Relaxed structures from a DFT study of these cases:
- tetrakis(tert-butoxo)hafnium adsorbed on a full inhibitor layer of trimethoxy(propyl)silane (bound by Si(nPr)(OMe)3 + H* → SiC5H13O2* + CH4O; 2.5 per nm²) on amorphous HfO2 with 6.7 OH per nm²
- the reaction O-[C5H13O2Si]* + Hf(OtBu)4 → O-Hf(OtBu)3* + [C5H13O2Si]OtBu* (Hf(OtBu)4 = tetrakis(tert-butoxo)hafnium) at a full inhibitor layer of trimethoxy(propyl)silane (bound by Si(nPr)(OMe)3 + H* → SiC5H13O2* + CH4O; 2.5 per nm²) on amorphous HfO2 with 6.7 OH per nm²
- the reaction O-H* + Hf(OtBu)4 → O-Hf(OtBu)3* + tBuOH (Hf(OtBu)4 = tetrakis(tert-butoxo)hafnium) at a full inhibitor layer of trimethoxy(propyl)silane (bound by Si(nPr)(OMe)3 + H* → SiC5H13O2* + CH4O; 2.5 per nm²) on amorphous HfO2 with 6.7 OH per nm²
- tetrakis(tert-butoxo)hafnium adsorbed on a full inhibitor layer of trimethoxy(propyl)silane (bound by Si(nPr)(OMe)3 + H* → SiC5H13O2* + CH4O; 2.5 per nm²), less one molecule per cell, on amorphous HfO2 with 6.7 OH per nm²
- the reaction O-H* + Hf(OtBu)4 → O-Hf(OtBu)3* + tBuOH (Hf(OtBu)4 = tetrakis(tert-butoxo)hafnium) at a full inhibitor layer of trimethoxy(propyl)silane (bound by Si(nPr)(OMe)3 + H* → SiC5H13O2* + CH4O; 2.5 per nm²), less one molecule per cell, on amorphous HfO2 with 6.7 OH per nm²
- the reaction O-[C5H13O2Si]* + Hf(OtBu)4 → O-Hf(OtBu)3* + [C5H13O2Si]OtBu* (Hf(OtBu)4 = tetrakis(tert-butoxo)hafnium) at a full inhibitor layer of trimethoxy(propyl)silane (bound by Si(nPr)(OMe)3 + H* → SiC5H13O2* + CH4O; 2.5 per nm²), less one molecule per cell, on amorphous HfO2 with 6.7 OH per nm²

They can include metastable forms and reference structures, such as a clean host or a free molecule. Learned potentials proposed many of the starting structures, and made any amorphous part.

A slab (C15H50Hf28O69Si3), relaxed in r2SCAN+rVV10 with the first 49 atoms held:
165
Lattice="11.0452 0 0 -0.3012 10.8186 0 0 0 30" pbc="T T F"
H 3.936 6.808 6
O 4.147 7.473 6.655
H 0.503 1.544 7.021
H 2.618 3.776 7.005
O 1.034 0.885 7.479
O 1.971 3.436 7.627
H 6.892 8.544 7.691
O 1.544 9.102 7.87
O 9.528 8.735 8.066
Hf 3.057 7.979 8.209
H 4.377 10.627 8.22
O 2.018 6.307 8.3
O 4.565 9.685 8.312
O 6.901 8.257 8.61
Hf -0.088 9.996 8.559
O 10.165 4.413 8.75
Hf 2.333 1.742 8.914
O 4.261 1.958 8.916
Hf 1.026 4.792 8.981
H 6.879 6.044 8.958
O 9.872 0.572 9.287
O 6.962 5.309 9.578
O 7.571 2.533 9.751
Hf 8.725 8.243 9.782
O 1.72 0.124 9.932
Hf 5.617 9.168 10.042
O 1.548 3.061 10.13
Hf 8.717 4.309 10.109
O 3.958 7.954 10.117
Hf 5.618 2.347 10.356
O 9.403 6.454 10.389
O 10.53 9.066 10.431
O 5.564 0.263 10.567
Hf 8.797 1.012 10.78
O 7.66 9.826 10.836
O 0.983 5.385 10.872
O 5.046 4.194 10.951
O 6.887 7.56 10.973
O 9.74 2.813 11.216
Hf 6.206 5.764 11.69
O 1.466 8.172 11.661
Hf 0.733 10.249 11.7
Hf -0.152 6.857 11.828
Hf 0.517 3.438 11.92
O 7.726 4.499 11.956
O 4.279 2.079 12.061
O 6.846 1.814 12.203
Hf 3.387 7.977 12.179
O 5.192 9.052 12.168
O 9.956 0.186 12.267
O 0.998 1.495 12.337
O 4.192 6.131 12.379
Hf 5.156 0.3 12.638
O 10.265 5.023 12.57
O 2.795 10.191 12.559
Hf 4.02 3.917 12.825
O 9.393 8.128 12.776
Hf 7.377 8.692 12.752
O 2.061 4.089 13.193
O 6.824 6.875 13.491
O 6.692 10.47 13.512
Hf 7.448 3.194 13.599
O 5.77 4.334 13.645
O 0.432 9.908 13.702
O 0.402 6.848 13.864
Hf 10.776 1.078 13.979
O -0.036 3.145 14.211
O 2.987 8.087 14.218
O 8.831 1.781 14.294
O 4.467 0.125 14.552
Hf 10.239 5.141 14.55
O 3.798 2.717 14.731
Hf 10.156 8.642 14.713
Hf 2.24 10.087 14.723
O 8.281 4.736 14.846
O 7.912 8.78 14.903
O 1.552 1.159 15.027
H 5.649 5.082 15.002
O 6.507 1.975 15.111
Hf 7.884 0.196 15.155
Hf 1.884 3.303 15.174
Hf 1.891 6.803 15.349
Hf 7.509 6.765 15.439
O 9.595 10.554 15.391
O 3.155 5.124 15.505
O 9.529 6.869 15.501
O 0.716 5.033 15.845
O 0.91 8.602 15.818
O 5.784 5.61 15.86
Hf 4.827 1.507 15.983
O 3.018 10.534 16.652
O 6.543 0.116 16.76
H 9.678 3.326 16.904
O 3.023 7.117 17.02
H 5.458 8.025 16.963
H 10.813 1.971 17.104
O 6.401 7.848 17.087
O 2.07 2.739 17.242
H 7.632 4.015 17.155
Hf 4.267 5.33 17.204
H 6.142 10.099 17.236
O 4.574 3.254 17.307
H 3.659 2.94 17.519
C 10.183 2.691 17.636
H 9.93 5.519 17.621
O 8.082 6.448 17.61
H 3.199 7.804 17.683
H -0.059 9.458 17.982
H 9.424 2.141 18.2
C 7.296 3.928 18.191
C 9.355 6.242 18.196
H 9.911 7.186 18.212
Si 2.925 10.549 18.242
H 6.833 2.949 18.317
O 4.301 0.971 18.485
O 10.939 3.487 18.546
O 2.305 4.94 18.491
O 6.333 4.918 18.504
Si 6.54 6.65 18.481
Si 1.526 3.445 18.572
O 4.879 6.678 18.583
H 1.058 0.803 18.667
H 1.065 6.56 18.807
H 8.155 3.999 18.86
O 3.58 9.171 18.863
C 0.377 9.519 18.982
H 0.969 8.606 19.095
C 1.283 10.751 19.064
H 9.258 5.864 19.216
H 7.697 9.397 19.236
C 1.799 5.97 19.353
H 6.088 0.884 19.505
H 5.983 9.289 19.528
C 5.094 1.323 19.61
H 5.177 2.41 19.643
H 2.633 6.593 19.661
H 9.708 10.44 19.932
H 9.709 8.678 20.027
C 6.957 9.027 19.953
H 1.776 0.148 20.123
C 7.07 7.5 20.06
C 10.347 9.562 20.055
H 2.692 2.006 20.183
H 1.325 5.527 20.235
C 2.025 2.863 20.282
C 3.576 8.876 20.257
H 8.077 7.236 20.395
H 4.123 7.943 20.385
H 4.643 0.972 20.541
H 2.554 8.765 20.633
H 2.647 3.645 20.734
H 0.211 1.787 20.76
H 6.39 7.145 20.844
H 4.076 9.661 20.83
H -0.251 9.622 21.052
C 0.878 2.511 21.235
H 7.125 10.811 21.207
C 7.139 9.721 21.297
H 0.262 3.398 21.412
H 8.09 9.44 21.755
H 6.345 9.43 21.991
H 1.965 1.043 22.404
C 1.38 1.954 22.561
H 2.029 2.672 23.069
H 0.556 1.709 23.235

A slab (C31H86Hf29O73Si3), relaxed in r2SCAN+rVV10 with the first 49 atoms held:
222
Lattice="11.0452 0 0 -0.3012 10.8186 0 0 0 37.5" pbc="T T F"
H 3.936 6.808 6
O 4.147 7.473 6.655
H 0.503 1.544 7.021
H 2.618 3.776 7.005
O 1.034 0.885 7.479
O 1.971 3.436 7.627
H 6.892 8.544 7.691
O 1.544 9.102 7.87
O 9.528 8.735 8.066
Hf 3.057 7.979 8.209
H 4.377 10.627 8.22
O 2.018 6.307 8.3
O 4.565 9.685 8.312
O 6.901 8.257 8.61
Hf -0.088 9.996 8.559
O 10.165 4.413 8.75
Hf 2.333 1.742 8.914
O 4.261 1.958 8.916
Hf 1.026 4.792 8.981
H 6.879 6.044 8.958
O 9.872 0.572 9.287
O 6.962 5.309 9.578
O 7.571 2.533 9.751
Hf 8.725 8.243 9.782
O 1.72 0.124 9.932
Hf 5.617 9.168 10.042
O 1.548 3.061 10.13
Hf 8.717 4.309 10.109
O 3.958 7.954 10.117
Hf 5.618 2.347 10.356
O 9.403 6.454 10.39
O 10.53 9.066 10.431
O 5.564 0.263 10.567
Hf 8.797 1.012 10.78
O 7.66 9.826 10.836
O 0.983 5.385 10.872
O 5.046 4.194 10.951
O 6.887 7.56 10.973
O 9.74 2.813 11.216
Hf 6.206 5.764 11.69
O 1.466 8.172 11.661
Hf 0.733 10.249 11.7
Hf -0.152 6.857 11.828
Hf 0.517 3.438 11.92
O 7.726 4.499 11.956
O 4.279 2.079 12.061
O 6.846 1.814 12.203
Hf 3.387 7.977 12.179
O 5.192 9.052 12.168
O 10.01 0.19 12.243
O 1.04 1.503 12.374
O 4.194 6.148 12.374
Hf 5.119 0.302 12.648
O 10.257 5.018 12.553
O 2.822 10.175 12.593
Hf 4.027 3.951 12.815
O 9.374 8.136 12.751
Hf 7.366 8.692 12.755
O 2.056 4.164 13.205
O 6.838 6.837 13.431
Hf 7.451 3.206 13.545
O 6.653 10.477 13.502
O 5.788 4.348 13.599
O 0.446 9.904 13.723
O 0.355 6.878 13.873
Hf 10.807 1.07 13.998
O 8.853 1.746 14.211
O -0.021 3.138 14.228
O 2.984 8.061 14.258
Hf 10.215 5.155 14.524
O 4.404 0.287 14.616
O 3.788 2.851 14.694
Hf 10.109 8.59 14.708
Hf 2.25 10.094 14.738
O 8.256 4.693 14.815
O 7.861 8.754 14.894
Hf 7.896 0.183 15.116
O 1.602 1.159 15.144
O 6.607 2.073 15.134
Hf 1.886 3.377 15.204
H 4.777 7.5 15.174
Hf 7.364 6.566 15.35
O 9.587 10.535 15.372
Hf 1.855 6.813 15.455
O 9.403 6.811 15.478
O 0.714 5.079 15.749
O 3.205 5.246 15.705
O 5.381 7.122 15.831
Hf 4.902 1.761 15.925
O 0.804 8.553 15.859
H 9.462 2.731 16.547
O 6.506 0.096 16.653
O 3.066 9.909 16.672
H 7.315 3.43 16.792
O 6.515 5.331 16.898
H 5.875 10.039 16.893
H 10.807 1.72 17.107
H 3.186 8.23 17.133
O 4.6 3.523 17.214
O 2.998 7.275 17.167
H 9.281 8.922 17.173
O 1.922 3.138 17.281
Hf 4.448 5.699 17.255
C 10.004 2.389 17.434
H 3.683 3.322 17.509
C 7.257 4.269 17.482
H 10.043 7.361 17.594
H 8.272 4.606 17.704
O 7.975 7.418 17.727
C 9.25 8.06 17.844
H 1.467 1.018 17.971
O 4.305 1.068 17.997
H 9.31 1.808 18.058
H 0.35 9.329 18.125
Si 3.028 10.521 18.122
O 10.485 3.5 18.166
O 1.198 5.488 18.33
Si 1.033 3.863 18.418
H 6.77 3.964 18.402
O 5.5 7.494 18.477
C 1.714 0.275 18.739
H 4.889 8.224 18.728
H 8.049 10.212 18.695
H 6.042 1.824 18.82
H 10.37 10.599 18.758
H 9.394 8.435 18.851
C 0.281 10.087 18.912
H 9.517 5.559 19.038
C 5.017 1.615 19.123
Si 7.01 7.368 19.086
O 3.829 9.48 19.134
H 2.185 7.024 19.241
H 0.428 7.17 19.176
O 4.068 5.431 19.348
C 1.248 6.473 19.331
H 6.428 10.443 19.256
H 4.548 2.541 19.455
C 7.431 10.18 19.597
H 1.864 0.849 19.652
H 8.342 3.462 19.673
H 5.032 0.881 19.923
O 7.023 5.956 19.914
H 8.272 1.394 20.142
H 0.01 1.667 20.133
H 2.434 2.734 20.065
C 1.481 3.27 20.148
C 9.446 5.77 20.102
C 7.411 8.78 20.202
H 1.177 6.054 20.334
H 9.64 6.826 20.286
C 0.295 9.451 20.29
H 10.504 8.768 20.442
H 1.205 8.876 20.454
C 8.247 0.399 20.583
C 7.964 3.851 20.616
H 10.237 5.205 20.593
C 3.729 9.546 20.551
C 8.114 5.361 20.681
H 8.353 8.589 20.728
C 0.433 2.387 20.839
H 6.921 3.564 20.756
H 1.706 4.123 20.797
H 9.263 0.152 20.903
H 3.347 8.601 20.934
H 3.063 10.35 20.874
H 6.648 8.705 20.978
H 4.723 9.707 20.971
H 10.627 3.004 21.135
H 0.233 10.204 21.076
Hf 4.195 5.671 21.304
H 8.555 3.399 21.414
H 7.626 0.443 21.481
H 5.785 1.665 21.708
H 1.763 0.948 21.78
H 4.025 1.681 21.947
H 0.178 7.133 21.851
C 0.973 1.651 22.059
C 8.011 5.835 22.119
O 5.141 7.268 22.055
O 4.985 4.126 22.182
H 0.196 4.628 22.237
H 8.142 6.914 22.172
O 2.537 5.894 22.345
C 4.991 1.758 22.449
H 7.043 5.576 22.535
H 0.193 1.085 22.575
H 8.793 5.362 22.715
H 6.36 9.665 22.745
H 1.414 2.342 22.773
C 0.624 7.3 22.829
H 1.229 8.204 22.778
H 4.02 9.689 22.986
H 7.281 3.061 23.141
H 5.086 0.936 23.162
C 5.109 3.098 23.157
C 0.533 4.862 23.243
C 1.444 6.083 23.253
C 5.215 7.906 23.339
H 3.08 8.225 23.276
H 7.365 8.312 23.289
C 6.426 8.837 23.45
H -0.184 7.473 23.544
C 3.971 8.769 23.567
H 3.04 3.342 23.699
H 1.049 3.997 23.653
C 6.466 3.185 23.853
H 10.702 5.05 23.866
C 4.002 3.228 24.197
H 4.549 6.096 24.319
H 6.583 4.145 24.355
H 6.3 6.337 24.352
C 5.336 6.839 24.426
H 6.446 9.264 24.456
H 6.543 2.396 24.605
H 3.885 9.054 24.618
C 1.924 6.255 24.698
H 3.966 2.342 24.834
H 4.17 4.096 24.833
H 2.525 7.147 24.842
H 2.499 5.387 25.015
H 1.05 6.332 25.349
H 5.259 7.283 25.422

A slab (C26H74Hf29O71Si2), relaxed in r2SCAN+rVV10 with the first 49 atoms held:
202
Lattice="11.0452 0 0 -0.3012 10.8186 0 0 0 35" pbc="T T F"
H 3.936 6.808 6
O 4.147 7.473 6.655
H 0.503 1.544 7.021
H 2.618 3.776 7.005
O 1.034 0.885 7.479
O 1.971 3.436 7.627
H 6.892 8.544 7.691
O 1.544 9.102 7.87
O 9.528 8.735 8.066
Hf 3.057 7.979 8.209
H 4.377 10.627 8.22
O 2.018 6.307 8.3
O 4.565 9.685 8.311
O 6.901 8.257 8.61
Hf -0.088 9.996 8.559
O 10.165 4.413 8.75
Hf 2.333 1.742 8.914
O 4.261 1.958 8.916
Hf 1.026 4.792 8.981
H 6.879 6.044 8.958
O 9.872 0.572 9.287
O 6.962 5.309 9.578
O 7.571 2.533 9.751
Hf 8.725 8.243 9.782
O 1.72 0.124 9.932
Hf 5.617 9.168 10.042
O 1.548 3.061 10.13
Hf 8.717 4.309 10.109
O 3.958 7.954 10.117
Hf 5.618 2.347 10.356
O 9.403 6.454 10.389
O 10.53 9.066 10.431
O 5.564 0.263 10.567
Hf 8.797 1.012 10.78
O 7.66 9.826 10.836
O 0.983 5.385 10.872
O 5.046 4.194 10.951
O 6.887 7.56 10.973
O 9.74 2.813 11.216
Hf 6.206 5.764 11.69
O 1.466 8.172 11.661
Hf 0.733 10.249 11.7
Hf -0.152 6.857 11.828
Hf 0.517 3.438 11.92
O 7.726 4.499 11.956
O 4.279 2.079 12.061
O 6.846 1.814 12.203
Hf 3.387 7.977 12.179
O 5.192 9.052 12.168
O 9.96 0.164 12.263
O 0.984 1.476 12.338
O 4.177 6.117 12.328
Hf 5.16 0.306 12.645
O 10.291 5.033 12.588
O 2.806 10.176 12.553
Hf 4.013 4.002 12.746
Hf 7.386 8.687 12.748
O 9.413 8.102 12.772
O 2.085 3.852 13.165
O 6.791 6.865 13.487
O 6.683 10.453 13.489
Hf 7.469 3.132 13.627
O 5.755 4.238 13.596
O 0.457 9.911 13.723
O 0.394 6.863 13.9
Hf 10.791 1.073 13.988
O 8.859 1.737 14.247
O -0.07 3.158 14.236
O 3.016 8.112 14.241
O 4.412 0.247 14.537
Hf 10.207 5.147 14.57
Hf 10.161 8.603 14.728
Hf 2.264 10.091 14.721
O 8.284 4.669 14.829
H 5.767 4.96 14.817
O 7.97 8.784 14.831
O 3.189 5.183 14.99
Hf 7.921 0.138 15.127
O 1.568 1.227 15.081
O 6.572 1.872 15.15
Hf 1.872 3.319 15.176
O 3.885 2.836 15.374
Hf 1.917 6.8 15.361
O 9.643 10.534 15.395
Hf 7.395 6.756 15.452
O 9.455 6.859 15.58
O 5.833 5.402 15.743
O 0.73 5.058 15.831
O 0.969 8.591 15.854
Hf 4.971 1.295 16.192
Hf 4.207 4.699 16.742
O 6.272 7.975 16.655
O 3.031 10.517 16.664
O 6.272 10.633 16.664
H 6.162 9.641 16.794
H 8.019 3.405 17.248
O 2.97 6.478 17.173
H 5.655 7.508 17.232
H 0.442 0.178 17.294
O 2.354 3.652 17.271
O 5.144 2.956 17.511
H 1.687 4.266 17.599
H 9.874 5.346 17.61
O 7.883 5.944 17.751
H 3.21 7.186 17.79
C 9.242 5.975 18.236
H 9.616 6.996 18.197
H 7.79 2.007 18.323
H 5.693 3.075 18.3
C 8.071 3.063 18.286
O 5.27 5.562 18.317
H 9.627 9.359 18.321
Si 2.923 10.41 18.26
C 0.386 0.094 18.381
H 0.238 8.754 18.353
O 4.578 0.523 18.547
H 10.7 0.845 18.708
H 9.094 3.16 18.658
C 10.62 9.528 18.75
H 1.97 1.494 18.794
O 3.193 8.871 18.783
Si 6.754 5.39 18.873
C 1.75 0.437 18.995
O 7.172 3.797 19.13
H 9.287 5.609 19.266
H 6.041 10.745 19.421
H 0.891 3.435 19.569
C 5.443 0.498 19.669
H 1.308 5.157 19.719
H 5.889 8.058 19.731
H 7.627 8.206 19.731
H 3.373 2.867 19.847
H 10.543 9.406 19.835
H 5.72 1.522 19.933
H 2.031 7.614 19.937
H 1.725 0.343 20.088
H 3.809 4.56 20.106
C 2.808 8.373 20.061
C 1.034 4.255 20.275
C 6.785 7.825 20.319
H 4.953 0.039 20.534
C 6.919 6.305 20.48
H 3.68 7.913 20.535
H 8.054 1.278 20.637
C 3.457 3.651 20.601
H 9.749 1.788 20.654
H 2.42 9.163 20.71
H 0.089 4.44 20.793
H 7.85 6.064 21.005
H 6.112 5.932 21.127
C 8.985 1.232 21.204
H 9.302 0.188 21.277
H 4.202 3.35 21.343
C 2.118 3.888 21.288
H 6.668 9.63 21.537
C 6.725 8.547 21.659
H 0.487 8.3 21.803
O 1.723 2.686 21.928
H 9.142 3.863 21.93
H 2.577 5.924 21.883
H 7.441 3.395 21.974
H 5.854 8.227 22.238
C 2.252 4.987 22.34
H 7.613 8.327 22.258
C 8.396 3.298 22.493
C 8.817 1.836 22.594
H 10.112 8.999 22.594
H 1.292 5.162 22.833
C 0.009 8.474 22.768
H 2.767 8.488 22.927
H 6.824 1.06 22.955
O 1.145 10.564 23.039
H 2.984 4.698 23.096
H 10.834 7.507 23.225
Hf 0.939 1.616 23.318
O 10.073 1.772 23.252
C 7.812 1.041 23.419
H 8.133 0.001 23.504
H 8.306 3.737 23.489
C 0.911 9.311 23.672
C 2.256 8.621 23.882
H 2.123 7.639 24.34
H 7.731 1.463 24.422
H 2.893 9.227 24.529
H 10.316 10.063 24.872
C 0.227 9.549 25.018
O 1.484 2.248 25.053
H 1.48 4.886 25.35
H 10.864 4.264 25.392
H 0.028 8.607 25.535
H 0.861 10.167 25.657
C 0.754 4.339 25.953
C 1.283 2.942 26.272
H 3.348 3.563 26.372
H 10.372 2.074 26.562
H 0.563 4.905 26.867
C 2.625 3.027 26.99
C 0.269 2.167 27.108
H 3.012 2.025 27.182
H 0.644 1.165 27.323
H 2.526 3.551 27.943
H 0.074 2.673 28.055

A slab (C26H74Hf29O71Si2), relaxed in r2SCAN+rVV10 with the first 49 atoms held:
202
Lattice="11.0452 0 0 -0.3012 10.8186 0 0 0 35" pbc="T T F"
H 3.936 6.808 6
O 4.147 7.473 6.655
H 0.503 1.544 7.021
H 2.618 3.776 7.005
O 1.034 0.885 7.479
O 1.971 3.436 7.627
H 6.892 8.544 7.691
O 1.544 9.102 7.87
O 9.528 8.735 8.066
Hf 3.057 7.979 8.209
H 4.377 10.627 8.22
O 2.018 6.307 8.3
O 4.565 9.685 8.311
O 6.901 8.257 8.61
Hf -0.088 9.996 8.559
O 10.165 4.413 8.75
Hf 2.333 1.742 8.914
O 4.261 1.958 8.916
Hf 1.026 4.792 8.981
H 6.879 6.044 8.958
O 9.872 0.572 9.287
O 6.962 5.309 9.578
O 7.571 2.533 9.751
Hf 8.725 8.243 9.782
O 1.72 0.124 9.932
Hf 5.617 9.168 10.042
O 1.548 3.061 10.13
Hf 8.717 4.309 10.109
O 3.958 7.954 10.117
Hf 5.618 2.347 10.356
O 9.403 6.454 10.389
O 10.53 9.066 10.431
O 5.564 0.263 10.567
Hf 8.797 1.012 10.78
O 7.66 9.826 10.836
O 0.983 5.385 10.872
O 5.046 4.194 10.951
O 6.887 7.56 10.973
O 9.74 2.813 11.216
Hf 6.206 5.764 11.69
O 1.466 8.172 11.661
Hf 0.733 10.249 11.7
Hf -0.152 6.857 11.828
Hf 0.517 3.438 11.92
O 7.726 4.499 11.956
O 4.279 2.079 12.061
O 6.846 1.814 12.203
Hf 3.387 7.977 12.179
O 5.192 9.052 12.168
O 9.965 0.166 12.261
O 0.988 1.478 12.344
O 4.175 6.116 12.331
Hf 5.164 0.308 12.646
O 10.292 5.032 12.587
O 2.81 10.176 12.555
Hf 4.011 4 12.74
Hf 7.382 8.687 12.75
O 9.41 8.103 12.767
O 2.084 3.857 13.173
O 6.785 6.863 13.481
O 6.682 10.454 13.496
Hf 7.469 3.131 13.631
O 5.748 4.23 13.598
O 0.462 9.913 13.724
O 0.388 6.862 13.898
Hf 10.793 1.072 13.993
O 8.857 1.729 14.249
O -0.072 3.156 14.242
O 3.012 8.116 14.24
O 4.406 0.277 14.531
Hf 10.205 5.146 14.57
Hf 10.155 8.602 14.719
Hf 2.273 10.099 14.717
O 8.278 4.677 14.813
H 5.738 4.96 14.815
O 7.965 8.779 14.83
O 3.179 5.187 15.012
Hf 7.916 0.135 15.138
O 1.566 1.227 15.1
O 6.571 1.872 15.145
Hf 1.869 3.33 15.185
O 3.878 2.846 15.39
Hf 7.39 6.74 15.444
Hf 1.908 6.807 15.363
O 9.639 10.527 15.388
O 9.451 6.858 15.576
O 5.803 5.417 15.733
O 0.726 5.056 15.835
O 0.96 8.592 15.855
Hf 4.971 1.325 16.191
O 6.275 7.954 16.659
O 3.08 10.485 16.659
O 6.244 10.643 16.671
Hf 4.203 4.724 16.763
H 6.132 9.657 16.803
O 2.957 6.508 17.168
H 5.596 7.494 17.168
O 2.368 3.645 17.292
O 5.212 2.998 17.499
H 0.053 9.99 17.501
H 1.697 4.242 17.644
H 9.685 4.825 17.576
H 10.215 1.326 17.748
O 7.845 5.782 17.675
H 3.106 7.198 17.83
H 9.758 6.571 17.851
C 9.215 5.661 18.099
Si 2.847 10.436 18.244
H 5.81 3.158 18.25
O 5.22 5.654 18.349
H 8.875 10.817 18.283
H 1.563 1.358 18.37
C 10.099 0.543 18.505
C -0.035 10.442 18.49
H 8.536 3.021 18.609
O 4.417 0.617 18.656
C 1.566 0.365 18.845
O 3.143 8.915 18.819
Si 6.71 5.531 18.9
H 0.481 5.036 19.182
H 9.276 5.483 19.176
H 8.434 8.07 19.219
H 6.765 8.534 19.155
H -0.184 9.615 19.193
O 6.874 3.961 19.426
H 9.976 1.03 19.476
C 8.042 3.165 19.573
H 2.166 5.432 19.559
H 3.909 2.314 19.741
C 4.488 1.393 19.848
C 7.524 8.124 19.827
H 1.617 0.557 19.925
H 5.531 1.65 20.029
H 7.74 2.187 19.954
C 1.236 5.031 19.971
H 10.616 7.271 20.037
H 4.18 7.615 20.006
C 3.875 8.664 20.015
H 4.772 9.287 20.063
H 1.264 7.748 20.184
H 8.743 3.61 20.284
H 1.408 3.996 20.277
C 7.124 6.714 20.282
H 8.036 10.075 20.646
H 4.115 0.825 20.706
C 0.428 7.287 20.712
H 7.914 6.285 20.913
H 6.24 6.774 20.931
H 3.257 8.851 20.901
C 7.758 9.076 20.994
C 0.767 5.868 21.154
H 10.764 1.849 21.372
H 0.169 7.904 21.578
H 8.559 8.709 21.642
H 6.858 9.17 21.611
H 6.018 3.343 21.655
O 10.625 5.275 21.68
H 10.873 0.156 21.876
H 2.765 6.335 21.87
C 10.598 1.161 22.206
H 2.027 2.304 22.196
C 1.843 5.881 22.239
H 6.736 1.904 22.403
H 9.533 1.163 22.452
C 6.15 2.806 22.596
H 2.072 4.86 22.56
H 2.225 0.649 22.799
H 5.937 5.517 22.924
H 5.169 2.507 22.974
C 1.861 1.648 23.054
O 8.125 4.067 23.052
H 1.5 6.45 23.107
Hf 9.983 4.498 23.34
C 0.376 1.61 23.41
C 6.868 3.695 23.604
H 9.765 8.138 23.749
O -0.027 2.921 23.769
H 2.44 2.026 23.898
C 6.064 4.966 23.857
H 5.077 4.732 24.261
H 8.231 7.464 24.323
H 0.138 10.489 24.38
C 0.132 0.694 24.604
H 6.588 5.607 24.57
C 9.179 7.904 24.642
H 7.718 2.051 24.718
O 10.181 5.74 24.795
H 10.116 0.689 24.859
C 7.118 2.944 24.909
H 0.831 7.765 25.037
H 8.969 8.838 25.168
H 6.178 2.637 25.374
H 0.693 1.048 25.47
C 9.946 6.928 25.529
H 7.658 3.58 25.616
C 0.251 7.516 25.928
H 8.17 6.139 26.473
H 0.818 6.794 26.517
H 0.12 8.426 26.517
C 9.132 6.564 26.767
H 9.67 5.823 27.361
H 8.946 7.443 27.387
